Relaxed surfaces of LuTmCl6 (C2/c)

Miller indices refer to the conventional cell with roughly a = 7.6 Å, b = 23.5 Å, c = 6.7 Å, beta = 124.4°. A slab's termination, or an adsorbate's site, needn't be the most stable one. Unless it was free, the lattice is the bulk crystal's, which may come from another functional.

A (110) slab (24 Cl, 4 Lu and 4 Tm atoms), relaxed in r2SCAN:
32
Lattice="6.7238 0 0 2.1841 12.1027 0 0 0 26.8084" pbc="T T F"
Cl 5.086 6.069 7.151
Cl 2.925 3.347 8.366
Cl 6.08 1.171 8.756
Lu 4.038 5.53 9.221
Cl 4.91 11.801 9.18
Cl 1.786 9.776 9.781
Tm 3.963 1.772 10.129
Cl 1.787 6.255 10.252
Cl 4.912 7.654 10.434
Tm 2.782 12.003 10.657
Cl 5.124 3.993 10.94
Cl 1.842 1.973 11.627
Lu 2.725 8.253 11.649
Cl 5.184 0.476 12.025
Cl 3.724 10.466 12.541
Cl 7.33 8.459 13.126
Cl 3.59 6.881 13.683
Cl 7.197 4.874 14.267
Cl 3.552 2.761 14.784
Cl 6.895 1.264 15.181
Lu 1.472 7.087 15.159
Cl 5.797 11.347 15.868
Tm 1.414 3.336 16.151
Cl 6.008 7.686 16.375
Cl 2.41 9.085 16.556
Tm 4.773 1.465 16.68
Cl 2.411 5.564 17.027
Cl 6.011 3.539 17.628
Lu 6.883 9.81 17.587
Cl 2.656 2.066 18.052
Cl 7.996 11.993 18.443
Cl 5.834 9.271 19.658

A (110) slab with CO added as an adsorbate (1 C, 24 Cl, 4 Lu, 1 O and 4 Tm atoms), relaxed in r2SCAN with the first 21 atoms held:
34
Lattice="6.7238 0 0 2.1841 12.1027 0 0 0 26.8084" pbc="T T F"
Cl 5.086 6.069 5.901
Cl 2.925 3.347 7.116
Cl 6.08 1.171 7.506
Cl 4.91 11.801 7.93
Lu 4.038 5.53 7.971
Cl 1.786 9.776 8.531
Tm 3.963 1.772 8.879
Cl 1.787 6.255 9.002
Cl 4.912 7.654 9.184
Tm 2.782 12.003 9.407
Cl 5.124 3.993 9.69
Cl 1.842 1.973 10.377
Lu 2.725 8.253 10.399
Cl 5.184 0.476 10.775
Cl 3.724 10.466 11.291
Cl 7.33 8.459 11.876
Cl 3.59 6.881 12.433
Cl 7.197 4.874 13.017
Cl 3.552 2.761 13.534
Cl 6.895 1.264 13.931
Lu 1.472 7.087 13.909
Cl 5.902 11.331 14.487
Tm 1.415 3.332 14.895
Cl 2.321 9.189 15.134
Cl 6.027 7.568 15.248
Tm 4.771 1.431 15.416
Cl 2.419 5.569 15.786
Cl 6.017 3.505 16.389
Lu 6.759 9.793 16.353
Cl 2.649 2.034 16.785
Cl 7.908 11.957 17.242
Cl 5.024 9.693 18.04
C 8.066 8.645 18.238
O 1.837 8.145 19.109
